Relaxed crystal structures

YScNbN3 (P3m1), relaxed in r2SCAN:
{"group": "P3m1", "cell": {"a": 3.232, "c": 7.954}, "sites": [["Y", "1a", 0, 0, 0], ["N", "1b", "1/3", "2/3", 0.1831], ["Sc", "1c", "2/3", "1/3", 0.3431], ["N", "1a", 0, 0, 0.5059], ["Nb", "1b", "1/3", "2/3", 0.6623], ["N", "1c", "2/3", "1/3", 0.8136]]}

YHf2N3 (I4/mmm), relaxed in r2SCAN:
{"group": "I4/mmm", "cell": {"a": 3.286, "c": 13.839}, "sites": [["Y", "2a", 0, 0, 0], ["Hf", "4e", 0, 0, 0.3335], ["N", "2b", 0, 0, 0.5], ["N", "4e", 0, 0, 0.1732]]}

YZrTiN3 (P3m1), relaxed in PBEsol:
{"group": "P3m1", "cell": {"a": 3.201, "c": 7.855}, "sites": [["Y", "1a", 0, 0, 0], ["N", "1b", "1/3", "2/3", 0.1918], ["Zr", "1c", "2/3", "1/3", 0.356], ["N", "1a", 0, 0, 0.5215], ["Ti", "1b", "1/3", "2/3", 0.6698], ["N", "1c", "2/3", "1/3", 0.8151]]}

YZr2N3 (P4/nmm), relaxed in r2SCAN:
{"group": "P4/nmm", "origin": 2, "cell": {"a": 3.313, "c": 14.031}, "sites": [["Y", "2c", 0.25, 0.25, 0.0877], ["N", "2c", 0.25, 0.25, 0.2575], ["Zr", "2c", 0.25, 0.25, 0.42], ["N", "2c", 0.25, 0.25, 0.5828], ["Zr", "2c", 0.25, 0.25, 0.7439], ["N", "2c", 0.25, 0.25, 0.9074]]}

YZr2N3 (I4/mmm), relaxed in r2SCAN:
{"group": "I4/mmm", "cell": {"a": 3.313, "c": 42.163}, "sites": [["Y", "2a", 0, 0, 0], ["N", "4e", 0, 0, 0.0606], ["Zr", "4e", 0, 0, 0.1149], ["N", "4e", 0, 0, 0.1687], ["Zr", "4e", 0, 0, 0.2229], ["N", "4e", 0, 0, 0.2767], ["Zr", "4e", 0, 0, 0.3305], ["N", "4e", 0, 0, 0.3846], ["Y", "4e", 0, 0, 0.4415], ["N", "2b", 0, 0, 0.5]]}

Y2Zr6N7 (Fm-3m), relaxed in PBEsol:
{"group": "Fm-3m", "cell": {"a": 9.262}, "sites": [["Y", "8c", 0.25, 0.25, 0.25], ["Zr", "24e", 0.2585, 0, 0], ["N", "4b", 0.5, 0.5, 0.5], ["N", "24d", 0, 0.25, 0.25]]}

LaY2Zr6N9 (I4/mmm), relaxed in r2SCAN:
{"group": "I4/mmm", "cell": {"a": 3.351, "c": 42.693}, "sites": [["La", "2a", 0, 0, 0], ["N", "4e", 0, 0, 0.0644], ["Zr", "4e", 0, 0, 0.117], ["N", "4e", 0, 0, 0.1701], ["Zr", "4e", 0, 0, 0.2235], ["N", "4e", 0, 0, 0.2764], ["Zr", "4e", 0, 0, 0.3294], ["N", "4e", 0, 0, 0.3826], ["Y", "4e", 0, 0, 0.4381], ["N", "2b", 0, 0, 0.5]]}

YZr2N3 (P4/nmm), relaxed in r2SCAN:
{"group": "P4/nmm", "origin": 2, "cell": {"a": 3.312, "c": 28.137}, "sites": [["Y", "2c", 0.25, 0.25, 0.0437], ["N", "2c", 0.25, 0.25, 0.1358], ["Zr", "2c", 0.25, 0.25, 0.2165], ["N", "2c", 0.25, 0.25, 0.2973], ["Zr", "2c", 0.25, 0.25, 0.3787], ["N", "2c", 0.25, 0.25, 0.4596], ["Zr", "2c", 0.25, 0.25, 0.5405], ["N", "2c", 0.25, 0.25, 0.6209], ["Zr", "2c", 0.25, 0.25, 0.7016], ["N", "2c", 0.25, 0.25, 0.7826], ["Y", "2c", 0.25, 0.25, 0.8681], ["N", "2c", 0.25, 0.25, 0.9554]]}

YZr2N3 (P-3m1), relaxed in r2SCAN:
{"group": "P-3m1", "cell": {"a": 3.311, "c": 32.405}, "sites": [["N", "1a", 0, 0, 0], ["Y", "2d", "1/3", "2/3", 0.0442], ["N", "2d", "1/3", "2/3", 0.9103], ["Y", "2c", 0, 0, 0.1325], ["N", "2d", "1/3", "2/3", 0.1796], ["Zr", "2d", "1/3", "2/3", 0.7814], ["N", "2c", 0, 0, 0.2587], ["Zr", "2d", "1/3", "2/3", 0.299], ["N", "2d", "1/3", "2/3", 0.6606], ["Zr", "2c", 0, 0, 0.3796], ["N", "2d", "1/3", "2/3", 0.4197], ["Zr", "2d", "1/3", "2/3", 0.5403], ["N", "1b", 0, 0, 0.5]]}

YZr2N3 (P-3m1), relaxed in PBEsol:
{"group": "P-3m1", "cell": {"a": 3.285, "c": 24.122}, "sites": [["Y", "1a", 0, 0, 0], ["N", "2d", "1/3", "2/3", 0.0599], ["Y", "2d", "1/3", "2/3", 0.8824], ["N", "2c", 0, 0, 0.1799], ["Zr", "2d", "1/3", "2/3", 0.2321], ["N", "2d", "1/3", "2/3", 0.7144], ["Zr", "2c", 0, 0, 0.3393], ["N", "2d", "1/3", "2/3", 0.393], ["Zr", "2d", "1/3", "2/3", 0.5535], ["N", "1b", 0, 0, 0.5]]}

Y5Zr6NbN12 (P4/mmm), relaxed in PBEsol:
{"group": "P4/mmm", "cell": {"a": 3.293, "c": 28.018}, "sites": [["Y", "1a", 0, 0, 0], ["N", "2g", 0, 0, 0.0888], ["Y", "2g", 0, 0, 0.1752], ["N", "2g", 0, 0, 0.2605], ["Zr", "2g", 0, 0, 0.3411], ["N", "2g", 0, 0, 0.4211], ["Nb", "1b", 0, 0, 0.5], ["N", "1c", 0.5, 0.5, 0], ["Y", "2h", 0.5, 0.5, 0.0873], ["N", "2h", 0.5, 0.5, 0.1791], ["Zr", "2h", 0.5, 0.5, 0.2593], ["N", "2h", 0.5, 0.5, 0.3403], ["Zr", "2h", 0.5, 0.5, 0.4218], ["N", "1d", 0.5, 0.5, 0.5]]}

YZr2N3 (P4/mmm), relaxed in r2SCAN:
{"group": "P4/mmm", "cell": {"a": 3.312, "c": 28.083}, "sites": [["Zr", "1a", 0, 0, 0], ["N", "2g", 0, 0, 0.081], ["Y", "2g", 0, 0, 0.1657], ["N", "2g", 0, 0, 0.2555], ["Zr", "2g", 0, 0, 0.3375], ["N", "2g", 0, 0, 0.4187], ["Zr", "1b", 0, 0, 0.5], ["N", "1c", 0.5, 0.5, 0], ["Zr", "2h", 0.5, 0.5, 0.0812], ["N", "2h", 0.5, 0.5, 0.1631], ["Y", "2h", 0.5, 0.5, 0.2535], ["N", "2h", 0.5, 0.5, 0.3381], ["Zr", "2h", 0.5, 0.5, 0.4191], ["N", "1d", 0.5, 0.5, 0.5]]}
